Relaxed point defects in Ta3Nb3Ti26N32 (R3m)

Each is one defect in a periodic cell, named by the atoms that it adds and removes. Nearby atoms may have rearranged, and its site needn't be the most stable one. Unless it was free, the lattice is the bulk crystal's, which may come from another functional.

One N vacancy (N31Nb3Ta3Ti26), relaxed in r2SCAN:
63
Lattice="-6.0392 3.4867 4.9314 -6.0392 -3.4867 -4.9314 -12.0784 -6.9734 4.9314" pbc="T T T"
N -12.078 -6.973 -2.462
N -10.571 -4.364 -2.463
N -9.044 -1.752 -2.476
N -3.035 -1.752 -2.476
N -7.569 -4.37 -2.432
N -6.039 -1.72 -2.432
Ti -13.593 -6.099 -1.223
Ti -10.564 -6.099 -1.223
Ti -9.061 -3.502 -1.222
Ti -6.039 -3.487 -1.151
N -16.575 -7.806 0.013
N -13.585 -7.843 -0.004
N -15.097 -5.23 0.001
N -12.078 -5.234 -0.004
N -9.059 -5.23 0.001
N -13.606 -2.664 0.013
N -10.551 -2.664 0.013
N -7.546 -2.616 0.005
N -4.532 -2.616 0.005
N -9.008 0.009 0.013
N -6.039 0.001 0.001
N -3.07 0.009 0.013
Ta -16.667 -9.623 1.182
Ti -15.096 -6.958 1.222
Ti -12.078 -6.973 1.197
Ti -16.6 -4.363 1.233
Ti -13.6 -4.368 1.222
Ti -10.556 -4.368 1.222
Ti -7.557 -4.363 1.233
Ti -9.002 -1.776 1.248
Ti -3.076 -1.776 1.248
Ta -12.078 -1.674 1.182
Ti -6.039 -1.734 1.233
N -13.619 -6.084 2.415
N -10.538 -6.084 2.415
N -6.039 1.708 2.415
N -19.624 -6.098 2.468
N -16.611 -6.098 2.468
N -15.103 -3.486 2.468
N -12.078 -3.469 2.455
N -9.053 -3.486 2.468
N -10.549 -0.883 2.499
N -7.547 -0.877 2.468
Ti -19.615 -7.836 3.71
Ti -16.62 -7.836 3.71
Nb -13.534 -7.814 3.741
Nb -12.078 -5.293 3.741
Ti -18.118 -5.236 3.709
Ti -15.138 -5.207 3.674
Ti -9.019 -5.207 3.674
Ti -13.602 -2.609 3.71
Ti -10.554 -2.609 3.71
Ti -9.057 -0.015 3.71
Ti -6.039 -0.046 3.674
N -16.611 -4.357 4.928
N -13.621 -4.319 4.945
N -12.078 -1.74 4.937
Ta -13.528 -6.136 6.113
Ti -19.613 -6.108 6.154
Ti -16.622 -6.108 6.154
Ti -15.1 -3.472 6.154
Ti -12.078 -3.421 6.18
Nb -16.662 -4.327 8.673
